Relaxed structures from a DFT study of an O vacancy near the interface of orthorhombic Hf0.5Zr0.5O2(100) on amorphous SiO2

They can include metastable forms and reference structures, such as a clean host or a free molecule. Learned potentials proposed many of the starting structures, and made any amorphous part.

A periodic cell (Hf50O347Si74Zr50, charge -1, net moment 1 μB), relaxed in HSE06:
521
Lattice="11.3553 11.343 0 -11.2586 11.343 0 0 0 25.8547" pbc="T T T"
O -1.615 7.976 0.024
O -1.561 19.322 0.023
O -0.1 10.245 0.052
O -0.049 21.587 0.06
O 2.886 5.994 0.166
O -6.346 7.643 0.247
O 4.958 7.643 0.241
O -4.512 12.405 0.178
O 6.797 12.4 0.187
O 2.939 17.34 0.161
O 0.352 6.778 0.324
O -4.034 8.844 0.264
O 7.273 8.845 0.255
O -1.941 13.227 0.285
O 9.365 13.227 0.289
O 0.408 18.126 0.317
O -8.85 10.921 0.386
O 2.455 10.919 0.38
O -6.351 15.481 0.401
O 4.953 15.477 0.414
Zr -2.191 4.12 0.968
Hf 1.099 4.972 0.972
Zr -8.848 13.171 0.967
Zr 2.459 13.172 0.968
Zr -2.138 15.467 0.958
Hf 1.151 16.32 0.972
Hf -7.743 9.296 1.082
Hf 3.561 9.295 1.074
Zr -0.012 8.588 1.212
Zr 0.041 19.929 1.217
Zr 4.65 5.835 1.31
Zr -4.472 10.689 1.292
Zr 6.837 10.682 1.297
Zr 4.697 17.178 1.315
Hf -3.08 7.392 1.413
Hf -0.796 11.94 1.444
Hf 10.511 11.941 1.448
Hf -5.347 14.127 1.365
Hf 5.96 14.123 1.377
Hf -3.028 18.738 1.405
O -2.515 10.745 1.753
O 8.793 10.749 1.755
O -7.017 12.961 1.788
O 4.287 12.959 1.792
O -0.343 15.052 1.846
O -0.396 3.708 1.853
O -4.716 6.201 1.88
O 1.86 8.456 1.891
O -4.664 17.549 1.87
O 1.913 19.799 1.894
O 2.013 3.402 2.446
O -5.988 10.085 2.413
O 5.314 10.087 2.41
O -3.572 14.669 2.428
O 7.734 14.666 2.44
O 0.931 1.088 2.464
O 0.98 12.429 2.46
O 2.062 14.743 2.453
O -2.421 5.608 2.596
O -1.403 7.927 2.569
O -2.369 16.952 2.584
O -1.356 19.272 2.567
O 3.191 5.584 2.654
O -7.154 7.912 2.674
O 4.153 7.914 2.665
O -0.279 10.228 2.693
O -4.786 12.363 2.743
O 3.24 16.922 2.658
O -0.231 21.572 2.7
O 6.518 12.364 2.759
O 0.701 6.15 2.937
O 7.485 8.705 2.95
O 0.751 17.498 2.927
O -3.821 8.692 2.964
O -8.29 10.744 3.03
O 3.014 10.743 3.027
O -5.971 15.402 2.99
O 5.337 15.395 3.005
O -1.516 1.63 3.108
O -1.466 12.973 3.098
Zr 0.253 2.846 3.628
Zr 2.423 7.326 3.626
Zr -6.663 11.854 3.624
Zr 4.634 11.854 3.629
Zr 0.303 14.189 3.625
Zr 2.469 18.665 3.633
Zr -4.251 5.117 3.667
Zr -2.04 9.692 3.732
Zr 9.269 9.694 3.736
Zr -4.198 16.463 3.655
Hf 3.426 4.082 4.021
Hf -1.003 6.298 4.028
Hf -5.655 8.589 3.976
Hf 5.653 8.594 3.968
Hf -10.048 10.878 3.993
Hf 1.259 10.88 3.99
Hf -3.309 13.158 4.021
Hf 7.996 13.156 4.033
Hf 3.473 15.42 4.033
Hf -0.951 17.644 4.024
O -0.959 4.246 4.528
O -5.47 6.537 4.479
O 5.839 6.541 4.468
O 1.261 8.797 4.506
O -3.198 11.106 4.53
O 8.114 11.108 4.535
O -7.745 13.34 4.462
O 3.563 13.338 4.474
O -0.906 15.591 4.518
O 1.309 20.139 4.506
O 0.514 1.282 5.029
O -6.238 10.345 5.032
O 5.072 10.347 5.029
O 0.561 12.624 5.025
O -3.961 14.905 5.044
O 2.757 5.819 5.117
O -1.734 8.093 5.059
O 7.35 14.905 5.064
O 2.803 17.157 5.123
O -1.681 19.437 5.055
O 1.685 3.552 5.232
O -2.829 5.824 5.229
O 1.73 14.89 5.242
O -2.78 17.171 5.212
O -7.352 8.078 5.274
O 3.957 8.081 5.264
O -0.585 10.371 5.267
O -5.066 12.639 5.325
O -0.533 21.718 5.282
O 6.253 12.637 5.354
O 0.195 6.538 5.714
O -4.334 8.827 5.667
O 6.982 8.832 5.654
O -8.819 11.099 5.71
O 2.488 11.098 5.707
O -2.078 13.374 5.734
O -6.565 15.617 5.699
O 4.743 15.612 5.713
O 0.244 17.878 5.706
O 9.231 13.376 5.754
Zr -2.2 4.084 6.311
Zr 4.582 6.35 6.288
Zr 0.079 8.63 6.275
Zr -4.454 10.897 6.289
Zr 6.861 10.888 6.296
Zr -8.947 13.146 6.288
Zr 2.343 13.148 6.312
Zr -2.147 15.431 6.297
Zr 4.615 17.685 6.296
Zr 0.127 19.968 6.285
Hf -3.19 7.431 6.6
Hf -7.655 9.684 6.622
Hf 3.655 9.686 6.614
Hf -0.894 11.975 6.602
Hf 10.415 11.979 6.619
Hf -3.131 18.775 6.594
Hf 1.369 5.14 6.662
Hf -5.404 14.232 6.655
Hf 5.9 14.226 6.677
Hf 1.398 16.469 6.684
O -4.885 6.25 7.115
O 1.924 8.583 7.135
O -4.829 17.6 7.104
O 1.973 19.932 7.134
O -0.361 4.001 7.172
O -2.634 10.84 7.179
O 8.679 10.86 7.186
O -7.125 13.101 7.183
O 4.176 13.107 7.2
O -0.331 15.34 7.18
O 0.828 1.148 7.592
O -1.415 7.963 7.641
O 5.411 10.246 7.65
O 0.868 12.457 7.585
O -1.369 19.321 7.638
O 3.148 5.677 7.684
O -5.898 10.238 7.657
O -3.636 14.796 7.691
O 7.671 14.788 7.721
O 3.187 17.009 7.688
O -2.538 5.699 7.847
O -0.278 10.214 7.818
O -2.475 17.047 7.83
O -0.224 21.575 7.834
O 1.991 3.411 7.936
O -7.043 7.99 7.878
O 4.272 7.995 7.861
O -4.74 12.502 7.95
O 6.566 12.517 7.994
O 2.008 14.743 7.964
O 0.761 6.286 8.335
O -3.786 8.582 8.323
O 7.522 8.593 8.303
O 0.801 17.667 8.317
O -1.529 1.782 8.418
O -8.233 10.845 8.364
O 3.079 10.835 8.362
O -1.51 13.108 8.367
O -6.017 15.314 8.396
O 5.287 15.321 8.422
Zr -4.375 5.23 8.919
Zr 2.511 7.442 8.882
Zr -2.076 9.745 8.883
Zr 9.226 9.745 8.891
Zr -4.291 16.578 8.916
Zr 2.539 18.782 8.886
Zr 0.185 2.9 8.951
Zr -6.508 11.993 8.96
Zr 4.795 11.989 8.972
Zr 0.128 14.223 9.014
Hf -10.079 10.843 9.147
Hf 1.23 10.824 9.134
Hf -1.092 6.431 9.182
Hf -1.052 17.77 9.211
Hf -5.603 8.716 9.295
Hf 5.714 8.714 9.289
Hf -3.334 13.295 9.326
Hf 3.446 4.045 9.352
Hf 7.984 13.281 9.359
Hf 3.451 15.372 9.357
O -5.596 6.631 9.688
O 5.704 6.626 9.673
O 1.216 8.775 9.65
O 1.287 20.149 9.657
O -0.982 4.375 9.826
O -0.845 15.797 9.844
O -2.94 11.344 9.993
O 8.323 11.299 9.978
O -7.722 13.326 9.982
O 3.606 13.315 10.007
O 0.648 1.238 10.1
O 0.713 12.545 10.095
O 2.743 5.836 10.248
O -1.696 8.171 10.227
O -6.138 10.478 10.249
O 5.172 10.477 10.247
O 2.779 17.173 10.243
O -1.648 19.518 10.237
O -0.588 10.395 10.345
O -2.888 5.991 10.401
O -3.952 15.033 10.35
O 7.358 15.065 10.411
O -2.878 17.322 10.381
O -0.532 21.744 10.366
O 3.894 8.209 10.536
O 1.614 3.561 10.627
O -7.408 8.214 10.558
O -5.08 12.796 10.587
O 6.261 12.803 10.644
O 1.682 14.876 10.668
O -4.247 9.009 10.927
O 7.046 8.98 10.909
O 0.013 6.575 11.009
O -6.555 15.67 11.033
O 4.721 15.669 11.049
O 0.121 17.978 10.997
O -2.133 2.242 11.137
O 2.284 10.846 11.108
O -9.03 10.874 11.113
Zr 4.478 6.413 11.435
Zr 0.129 8.698 11.441
Zr 4.493 17.757 11.448
Zr -2.259 4.301 11.492
Zr -9.072 12.915 11.51
Zr 2.22 12.897 11.514
Zr -2.232 15.531 11.528
Zr 0.199 20.048 11.45
Hf -1.298 11.817 11.593
Zr -4.549 11.016 11.672
Zr 6.747 10.96 11.693
Hf 10.034 11.782 11.663
Hf 1.24 5.289 11.841
Hf -3.071 7.586 11.828
Hf 1.236 16.605 11.842
Hf -2.997 18.898 11.825
O -4.923 6.418 12.144
Hf -5.273 14.411 12.096
Hf 5.952 14.405 12.11
O 6.388 6.432 12.16
O 1.812 8.26 12.289
Hf -7.937 9.545 12.318
Hf 3.355 9.509 12.306
O 1.878 19.655 12.318
O -0.436 4.018 12.513
O -0.408 15.329 12.544
O 0.28 1.514 12.591
O -2.83 11.196 12.583
O 8.454 11.177 12.6
O 0.304 12.835 12.581
O 3.015 5.843 12.817
O 3.017 17.183 12.807
O -1.42 8.22 12.876
O -0.346 10.366 12.909
O -1.352 19.581 12.872
O -2.525 5.834 12.988
O -7.789 12.327 12.964
O 3.502 12.358 12.98
O -2.467 17.24 13.026
O -0.299 21.732 12.959
O -6.11 10.42 13.083
O 5.158 10.423 13.08
O -5.163 12.634 13.117
O 6.12 12.638 13.146
O -6.695 7.759 13.185
O 4.612 7.794 13.157
O 7.498 15.185 13.224
O 1.906 3.293 13.262
O 1.925 14.615 13.296
O -3.839 15.266 13.276
Si 0.292 2.896 13.402
Si 0.318 14.201 13.419
Si 6.113 7.333 13.55
O -4.017 8.32 13.519
O 7.281 8.392 13.468
O -6.711 14.762 13.543
Si -5.199 7.273 13.559
O 4.569 14.786 13.571
O 0.814 5.857 13.769
Si -6.454 11.877 13.772
Si 4.828 11.875 13.782
O 0.825 17.214 13.763
Si -0.972 9.329 13.999
Si -0.925 20.666 14.019
Si -3.496 5.186 14.136
O -8.566 9.889 14.199
O 2.714 9.879 14.175
Si -3.446 16.609 14.161
Si 2.29 6.139 14.308
Si 2.301 17.491 14.303
Si 3.191 3.527 14.359
Si 3.202 14.872 14.383
O -4.816 6.058 14.605
O -4.756 17.507 14.637
O 0.303 8.767 14.804
O 0.356 20.123 14.823
O -0.256 2.694 14.859
O -0.232 13.996 14.875
O -2.096 9.63 15.127
O 9.2 9.613 15.139
O 2.923 4.907 15.15
O 2.525 7.457 15.185
Si 1.874 8.946 15.167
O 2.93 16.26 15.154
O 2.558 18.803 15.185
Si 1.93 20.302 15.179
O -6.475 12.044 15.399
O 4.8 12.027 15.412
O -2.623 5.006 15.483
O -8.377 13.722 15.466
O 2.916 13.729 15.499
O -2.592 16.39 15.517
O 0.411 11.634 16.002
O -10.886 11.659 15.99
Si -0.232 1.789 16.192
Si -0.203 13.102 16.212
O -1.795 7.368 16.443
Si -7.142 13.196 16.357
Si 4.156 13.187 16.372
O -6.188 14.513 16.537
O 5.124 14.494 16.545
O -1.721 18.724 16.492
Si -2.085 8.959 16.616
O -1.752 12.908 16.627
O 9.571 12.946 16.598
Si -2.037 20.31 16.637
Si -1.906 5.784 16.719
O 1.791 9.544 16.693
Si -1.851 17.138 16.75
O 1.838 20.91 16.703
O -0.51 5.03 17.05
O -0.464 16.36 17.064
Si 0.56 10.483 17.154
Si 0.605 21.856 17.151
O 0.553 2.661 17.304
O 0.581 13.978 17.321
O -3.759 14.421 17.339
O 7.553 14.414 17.349
O -3.507 9.159 17.425
O 7.796 9.165 17.441
O -0.846 9.679 17.394
O -0.804 21.059 17.395
Si -5.217 14.938 17.754
Si 6.092 14.922 17.763
O -7.574 12.756 17.863
O 3.729 12.751 17.881
Si -2.562 13.513 17.878
Si 8.767 13.517 17.869
Si -0.218 3.832 18.113
O -2.68 5.582 18.108
Si -0.182 15.158 18.125
O -2.616 16.934 18.144
O -5.157 16.512 18.153
O 6.142 16.498 18.156
O -10.455 11.347 18.513
O 0.883 11.303 18.516
O -1.556 3.107 18.707
O -3.186 12.293 18.716
O 8.175 12.279 18.702
O -1.526 14.442 18.716
Si -4.215 8.92 18.892
Si 7.076 8.925 18.903
Si -3.973 5.813 19.007
Si -3.925 17.165 19.019
O -5.708 14.11 19.05
O 5.609 14.093 19.061
O -5.826 9.069 19.19
O 5.462 9.064 19.194
O 0.667 4.348 19.332
O -3.994 7.384 19.292
O 7.306 7.392 19.308
Si -7.011 13.203 19.335
Si 4.301 13.194 19.348
O 0.707 15.67 19.345
O 1.287 6.904 19.703
O 1.345 18.228 19.692
O -3.491 9.95 19.907
O 7.78 9.966 19.919
Si 0.326 10.941 19.987
Si -2.8 11.401 19.999
Si 8.512 11.397 20.005
O 0.642 20.703 20.04
Si 0.375 22.275 19.984
O 0.55 9.365 20.099
O 10.077 11.196 20.141
O -1.225 11.256 20.095
O -6.56 11.889 20.134
O 4.751 11.877 20.141
O -3.846 5.067 20.427
Si 1.168 5.438 20.379
O -8.201 8.702 20.419
O 3.086 8.726 20.429
O -7.971 14.007 20.382
O 3.349 14.002 20.397
O -3.808 16.414 20.435
Si 1.214 16.769 20.379
Si 1.552 8.233 20.591
Si -6.598 8.796 20.614
Si 4.692 8.796 20.619
Si 1.617 19.564 20.568
O 2.635 5.092 20.921
O 2.68 16.424 20.928
O -10.262 11.75 21.157
O 1.046 11.767 21.154
O -6.184 15.683 21.246
O 5.127 15.7 21.241
O -3.263 12.198 21.299
O 8.048 12.227 21.285
Si 3.558 3.894 21.438
O 5.197 7.45 21.367
O -6.084 7.458 21.367
Si 3.615 15.239 21.445
O 0.194 5.521 21.674
O 5.064 9.942 21.705
O -6.239 9.95 21.695
Si -6.573 11.518 21.713
Si 4.736 11.51 21.722
Si -4.678 15.954 21.711
Si 6.635 15.96 21.706
O 0.242 16.869 21.674
O 1.072 7.936 22.112
O 1.113 19.29 22.086
O -4.021 14.594 22.259
O 7.279 14.599 22.265
O -7.994 11.768 22.378
O 3.315 11.768 22.383
Si -4.015 13 22.442
Si 7.293 13.006 22.443
O -5.513 12.411 22.539
O 5.801 12.402 22.544
Si -9.567 11.976 22.581
Si 1.742 11.986 22.58
O -4.789 5.773 22.841
Si 0.461 6.616 22.847
O -4.755 17.11 22.843
Si 0.514 17.973 22.837
Si -5.821 7.024 22.908
Si 5.472 7.018 22.907
O 3.333 3.651 23.027
O 3.401 14.997 23.036
O 1.373 2.106 23.171
O 1.432 13.459 23.171
O 4.1 6.671 23.666
O -0.896 6.757 23.701
O -10.064 10.899 23.694
O 1.239 10.907 23.688
O 4.16 18.02 23.664
O -0.841 18.113 23.696
O -5.121 8.219 23.768
O 6.176 8.215 23.762
O -3.176 12.74 23.802
O 8.13 12.744 23.805
O 1.628 6.212 23.868
O 1.686 17.576 23.854
Si 2.483 2.835 24.146
Si 2.542 14.182 24.15
Si 2.84 6.937 24.681
Si 2.898 18.288 24.677
O -7.966 13.072 24.978
O 3.346 13.072 24.982
O 2.682 8.464 25.174
O 2.741 19.814 25.176
Si -1.107 6.436 25.293
Si -5.417 8.673 25.273
Si 5.887 8.673 25.267
Si -10.158 11.083 25.281
Si 1.147 11.086 25.276
Si -3.324 13.245 25.302
Si 7.981 13.243 25.308
Si -1.052 17.785 25.287
O 1.858 3.57 25.505
O 1.914 14.915 25.507
O -0.564 16.145 25.545
O -0.62 4.796 25.551
O -6.085 10.097 25.655
O 5.218 10.096 25.652
O -3.808 14.746 25.655
O 7.494 14.743 25.665
O 0.591 1.204 25.796
O -2.657 5.891 25.839
O 0.64 12.55 25.794
O -2.603 17.238 25.829
